Relaxed structures: In5As3SO2

A uniaxial stress strained In5As3SO2 along [100]. Positive strain is tensile. Indices refer to the conventional cell of the ordered crystal (Pmm2). The atoms and the rest of the lattice relaxed, so that the only stress is the imposed one.

In5As3SO2 (Pmm2), relaxed in r2SCAN+rVV10:
{"group": "Pmm2", "cell": {"a": 3.954, "b": 12.491, "c": 5.737}, "sites": [["As", "1c", 0.5, 0, 0.2569], ["As", "2g", 0, 0.1869, 0.765], ["In", "1a", 0, 0, 0.9659], ["In", "2g", 0, 0.3397, 0.0847], ["In", "2h", 0.5, 0.1834, 0.4804], ["O", "2h", 0.5, 0.3075, 0.2351], ["S", "1b", 0, 0.5, 0.8567]]}

In5As3SO2 (Pmm2), -1.6% uniaxial strain along [100], relaxed in r2SCAN:
{"group": "Pmm2", "cell": {"a": 3.903, "b": 12.531, "c": 5.873}, "sites": [["As", "1c", 0.5, 0, 0.2554], ["As", "2g", 0, 0.1861, 0.764], ["In", "1a", 0, 0, 0.965], ["In", "2g", 0, 0.3373, 0.0818], ["In", "2h", 0.5, 0.1817, 0.4797], ["O", "2h", 0.5, 0.3038, 0.235], ["S", "1b", 0, 0.5, 0.8684]]}

In5As3SO2 (Pmm2), -1.6% uniaxial strain along [100], relaxed in PBEsol:
{"group": "Pmm2", "cell": {"a": 3.888, "b": 12.501, "c": 5.857}, "sites": [["As", "1c", 0.5, 0, 0.2557], ["As", "2g", 0, 0.1861, 0.7651], ["In", "1a", 0, 0, 0.9641], ["In", "2g", 0, 0.3381, 0.0817], ["In", "2h", 0.5, 0.1817, 0.4794], ["O", "2h", 0.5, 0.305, 0.2364], ["S", "1b", 0, 0.5, 0.8649]]}

In5As3SO2 (Pmm2), -0.8% uniaxial strain along [100], relaxed in r2SCAN:
{"group": "Pmm2", "cell": {"a": 3.935, "b": 12.536, "c": 5.842}, "sites": [["As", "1c", 0.5, 0, 0.2552], ["As", "2g", 0, 0.186, 0.7633], ["In", "1a", 0, 0, 0.9659], ["In", "2g", 0, 0.3373, 0.0828], ["In", "2h", 0.5, 0.182, 0.48], ["O", "2h", 0.5, 0.3039, 0.234], ["S", "1b", 0, 0.5, 0.8685]]}

In5As3SO2 (Pmm2), -0.8% uniaxial strain along [100], relaxed in PBEsol:
{"group": "Pmm2", "cell": {"a": 3.92, "b": 12.507, "c": 5.825}, "sites": [["As", "1c", 0.5, 0, 0.2556], ["As", "2g", 0, 0.186, 0.7644], ["In", "1a", 0, 0, 0.9651], ["In", "2g", 0, 0.338, 0.0827], ["In", "2h", 0.5, 0.182, 0.4797], ["O", "2h", 0.5, 0.305, 0.2353], ["S", "1b", 0, 0.5, 0.8651]]}

In5As3SO2 (Pmm2), +0.8% uniaxial strain along [100], relaxed in r2SCAN:
{"group": "Pmm2", "cell": {"a": 3.998, "b": 12.548, "c": 5.778}, "sites": [["As", "1c", 0.5, 0, 0.2548], ["As", "2g", 0, 0.186, 0.762], ["In", "1a", 0, 0, 0.9676], ["In", "2g", 0, 0.3372, 0.0847], ["In", "2h", 0.5, 0.1826, 0.4806], ["O", "2h", 0.5, 0.3042, 0.2321], ["S", "1b", 0, 0.5, 0.8687]]}

In5As3SO2 (Pmm2), +0.8% uniaxial strain along [100], relaxed in PBEsol:
{"group": "Pmm2", "cell": {"a": 3.983, "b": 12.519, "c": 5.759}, "sites": [["As", "1c", 0.5, 0, 0.2553], ["As", "2g", 0, 0.1859, 0.7631], ["In", "1a", 0, 0, 0.9671], ["In", "2g", 0, 0.3379, 0.0846], ["In", "2h", 0.5, 0.1826, 0.4803], ["O", "2h", 0.5, 0.3052, 0.2331], ["S", "1b", 0, 0.5, 0.8652]]}

In5As3SO2 (Pmm2), +1.6% uniaxial strain along [100], relaxed in r2SCAN:
{"group": "Pmm2", "cell": {"a": 4.03, "b": 12.554, "c": 5.745}, "sites": [["As", "1c", 0.5, 0, 0.2546], ["As", "2g", 0, 0.186, 0.7613], ["In", "1a", 0, 0, 0.9684], ["In", "2g", 0, 0.3371, 0.0856], ["In", "2h", 0.5, 0.1829, 0.4809], ["O", "2h", 0.5, 0.3043, 0.2312], ["S", "1b", 0, 0.5, 0.8688]]}

In5As3SO2 (Pmm2), +1.6% uniaxial strain along [100], relaxed in PBEsol:
{"group": "Pmm2", "cell": {"a": 4.015, "b": 12.526, "c": 5.726}, "sites": [["As", "1c", 0.5, 0, 0.2552], ["As", "2g", 0, 0.1859, 0.7624], ["In", "1a", 0, 0, 0.968], ["In", "2g", 0, 0.3379, 0.0856], ["In", "2h", 0.5, 0.1829, 0.4806], ["O", "2h", 0.5, 0.3053, 0.2321], ["S", "1b", 0, 0.5, 0.8653]]}

In5As3SO2 (Pmm2), +1.6% uniaxial strain along [100], relaxed in r2SCAN+rVV10:
{"group": "Pmm2", "cell": {"a": 4.017, "b": 12.506, "c": 5.666}, "sites": [["As", "1c", 0.5, 0, 0.2567], ["As", "2g", 0, 0.1868, 0.7638], ["In", "1a", 0, 0, 0.9676], ["In", "2g", 0, 0.3398, 0.0869], ["In", "2h", 0.5, 0.1841, 0.481], ["O", "2h", 0.5, 0.3079, 0.2332], ["S", "1b", 0, 0.5, 0.8561]]}

In5As3SO2 (Pmm2), +1.6% uniaxial strain along [100], other dimensions held, relaxed in r2SCAN:
{"group": "Pmm2", "cell": {"a": 4.03, "b": 12.541, "c": 5.811}, "sites": [["As", "1c", 0.5, 0, 0.2532], ["As", "2g", 0, 0.1856, 0.76], ["In", "1a", 0, 0, 0.9688], ["In", "2g", 0, 0.3356, 0.0851], ["In", "2h", 0.5, 0.1823, 0.481], ["O", "2h", 0.5, 0.3024, 0.2303], ["S", "1b", 0, 0.5, 0.875]]}

In5As3SO2 (Pmm2), +1.6% uniaxial strain along [100], other dimensions held, relaxed in PBEsol:
{"group": "Pmm2", "cell": {"a": 4.015, "b": 12.513, "c": 5.792}, "sites": [["As", "1c", 0.5, 0, 0.2537], ["As", "2g", 0, 0.1856, 0.761], ["In", "1a", 0, 0, 0.9683], ["In", "2g", 0, 0.3364, 0.0851], ["In", "2h", 0.5, 0.1823, 0.4808], ["O", "2h", 0.5, 0.3033, 0.2312], ["S", "1b", 0, 0.5, 0.8716]]}
